Relaxed structures: CdS0.5625Se0.25Te0.1875/CdS0.8125Te0.1875 on CdS0.8125Te0.1875(001)

Each layer is strained to the substrate's lattice, and an alloy is one quasirandom cell.

Bulk CdS0.5625Se0.25Te0.1875, strained in its (001) plane (16 Cd, 9 S, 4 Se and 3 Te atoms), relaxed in r2SCAN+rVV10:
32
Lattice="8.4669 0 0 0 8.4669 0 0 0 12.255" pbc="T T T"
Cd 8.399 4.236 0.511
Cd 0.055 0.015 0.681
Cd 4.342 4.137 0.767
Cd 4.159 0.081 0.937
S 2.03 0.069 2.315
Se 6.417 0.052 2.31
Te 2.053 4.19 2.317
Se 6.45 4.17 2.32
Cd 6.503 6.347 3.803
Cd 1.964 6.511 3.828
Cd 2.112 1.98 4.011
Cd 6.357 2.104 3.993
S 0.001 2.083 5.425
S 4.233 2.073 5.438
Te 4.235 6.378 5.421
S 8.465 6.385 5.432
Cd 0.057 4.224 6.796
Cd 8.463 0.012 6.891
Cd 4.161 4.09 7.001
Cd 4.236 0.126 7.097
S 2.05 0.042 8.411
S 6.417 0.05 8.398
S 2.04 4.189 8.408
Se 6.41 4.193 8.404
Cd 1.981 6.347 9.78
Cd 6.492 6.425 9.826
Cd 2.035 2.117 9.906
Cd 6.421 2.048 9.959
S 0.008 2.076 11.432
Se 4.219 2.058 11.417
S 0.013 6.401 11.418
Te 4.226 6.394 11.424

A superlattice of the two layers (48 Cd, 33 S, 6 Se and 9 Te atoms), relaxed in r2SCAN:
96
Lattice="8.4669 0 0 0 8.4669 0 0 0 36.2897" pbc="T T T"
Cd 8.394 4.203 0.604
Cd 4.344 4.069 0.738
Cd 0.036 0.049 0.759
Cd 4.172 0.147 0.894
S 2.063 0.088 2.325
Te 2.088 4.175 2.344
Se 6.384 0.071 2.35
Se 6.412 4.154 2.357
Cd 6.48 6.347 3.816
Cd 1.983 6.519 3.825
Cd 2.118 1.977 4.048
Cd 6.346 2.106 4.048
S 0.001 6.387 5.421
S 0.003 2.086 5.454
S 4.227 2.075 5.491
Te 4.229 6.379 5.453
Cd 0.055 4.239 6.813
Cd 8.462 0.003 6.904
Cd 4.161 4.099 7.04
Cd 4.235 0.12 7.134
S 2.042 0.04 8.434
S 6.423 0.049 8.424
S 2.033 4.194 8.434
Se 6.416 4.199 8.431
Cd 1.976 6.349 9.807
Cd 2.034 2.118 9.926
Cd 6.491 6.429 9.858
Cd 6.421 2.05 9.983
Se 4.216 2.058 11.442
S 0.013 6.405 11.446
Te 4.221 6.399 11.447
S 0.01 2.076 11.454
Cd 8.406 4.237 12.785
Cd 0.065 0.019 12.964
Cd 4.339 4.142 13.041
Cd 4.146 0.079 13.221
Se 6.418 0.046 14.575
S 2.027 0.062 14.615
Te 2.052 4.197 14.597
Se 6.453 4.177 14.584
Cd 6.518 6.348 16.076
Cd 1.948 6.502 16.135
Cd 6.362 2.103 16.24
Cd 2.11 1.993 16.293
S 4.249 2.084 17.688
S 8.454 2.085 17.693
Te 4.249 6.374 17.689
S 8.45 6.375 17.745
Cd 0.011 4.198 19.109
Cd 8.442 0.031 19.178
Cd 4.257 0.134 19.331
Cd 4.226 4.088 19.265
S 2.072 0.07 20.644
S 2.07 4.161 20.626
S 6.398 4.161 20.614
S 6.399 0.071 20.691
Cd 2.006 6.344 21.94
Cd 6.464 6.325 21.952
Cd 2.113 2.121 22.175
Cd 6.357 2.144 22.189
S 0.005 6.346 23.511
S 0.005 2.121 23.592
S 4.232 2.121 23.623
Te 4.232 6.346 23.594
Cd 0.004 4.258 24.966
Cd 0.002 8.443 24.958
Cd 4.236 0.131 25.222
Cd 4.234 4.102 25.23
S 2.03 0.015 26.513
S 6.441 0.014 26.513
S 2.03 4.219 26.514
S 6.441 4.218 26.514
Cd 1.973 6.348 27.929
Cd 6.498 6.35 27.933
Cd 1.954 2.118 27.953
Cd 6.516 2.116 27.956
Te 4.233 2.125 29.547
Te 4.233 6.338 29.546
S 0.003 2.125 29.56
S 0.004 6.34 29.552
Cd 0.018 0.008 30.968
Cd 8.462 4.221 31.005
Cd 4.217 8.46 31.325
Cd 4.239 4.236 31.359
S 6.453 0.025 32.534
S 2.012 0.024 32.585
S 2.014 4.205 32.6
S 6.454 4.205 32.612
Cd 6.533 6.383 33.94
Cd 6.375 2.075 34.047
Cd 1.933 6.35 33.968
Cd 2.088 2.112 34.074
S 4.242 2.064 35.472
S 8.454 2.08 35.512
Te 4.244 6.385 35.512
S 8.454 6.394 35.595
